Relaxed structures: LaSb2

Films of LaSb2 with (010) faces were cut to different thicknesses. Each has the bulk's composition, and bare surfaces. The in-plane lattice was held at the bulk's, and all atoms relaxed.

LaSb2 (P21/c), relaxed in PBEsol:
{"group": "P2_1/c", "cell": {"a": 4.463, "b": 7.272, "c": 11.456, "beta": 108.73}, "sites": [["La", "4e", 0.1033, 0.6803, 0.8681], ["Sb", "4e", 0.2339, 0.1256, 0.9429], ["Sb", "4e", 0.4583, 0.6362, 0.1877]]}

The (010) surface of LaSb2 (P21/c), 3.6 Å film, relaxed in PBEsol:
6
Lattice="4.4632 0 0 -0.7849 10.8495 0 0 0 14.8092" pbc="T T F"
Sb 3.06 3.866 6.471
Sb 2.543 9.783 6.471
La 0.962 1.4 7.145
La 2.801 6.825 7.664
Sb 0.703 4.358 8.338
Sb 0.436 9.291 8.338

The (010) surface of LaSb2 (P21/c), 7.3 Å film, relaxed in PBEsol:
12
Lattice="4.4632 0 0 -0.7849 10.8495 0 0 0 18.4451" pbc="T T F"
Sb 2.999 3.6 6.599
Sb 2.357 10.105 6.786
La 2.816 6.841 7.049
La 0.927 1.342 8.015
Sb 0.684 4.689 8.237
Sb 0.58 8.627 8.376
Sb 3.099 2.222 10.069
Sb 2.994 6.161 10.208
La 2.751 9.507 10.43
La 0.862 4.008 11.396
Sb 1.321 0.745 11.659
Sb 0.68 7.249 11.846

The (010) surface of LaSb2 (P21/c), 10.9 Å film, relaxed in PBEsol:
18
Lattice="4.4632 0 0 -0.7849 10.8495 0 0 0 22.0809" pbc="T T F"
Sb 3.192 3.546 6.602
Sb 2.412 10.087 6.756
La 2.786 6.779 7.088
La 0.922 1.425 8.011
Sb 0.526 8.715 8.288
Sb 0.669 4.735 8.362
Sb 3.112 2.162 10.206
Sb 3.101 6.083 10.206
La 2.718 9.489 10.449
La 0.879 4.064 11.631
Sb 1.262 0.658 11.875
Sb 0.488 7.587 11.875
Sb 2.508 10.16 13.719
Sb 3.15 3.29 13.793
La 2.761 6.85 14.07
La 0.947 1.354 14.993
Sb 0.573 4.663 15.325
Sb 0.568 8.971 15.479

The (010) surface of LaSb2 (P21/c), 14.5 Å film, relaxed in PBEsol:
24
Lattice="4.4632 0 0 -0.7849 10.8495 0 0 0 25.7168" pbc="T T F"
Sb 3.222 3.474 6.559
Sb 2.418 10.008 6.762
La 2.795 6.717 7.063
La 0.914 1.364 7.974
Sb 0.674 4.674 8.328
Sb 0.53 8.656 8.309
Sb 3.105 2.074 10.192
Sb 3.122 5.997 10.162
La 2.715 9.428 10.497
La 0.905 3.978 11.592
Sb 0.486 7.469 11.847
Sb 1.251 0.62 11.939
Sb 2.427 10.229 13.778
Sb 3.192 3.38 13.87
La 2.773 6.871 14.125
La 0.963 1.421 15.22
Sb 0.574 8.775 15.524
Sb 0.556 4.852 15.555
Sb 3.149 2.194 17.408
Sb 3.005 6.176 17.389
La 2.764 9.485 17.743
La 0.884 4.132 18.654
Sb 1.26 0.841 18.955
Sb 0.456 7.375 19.158
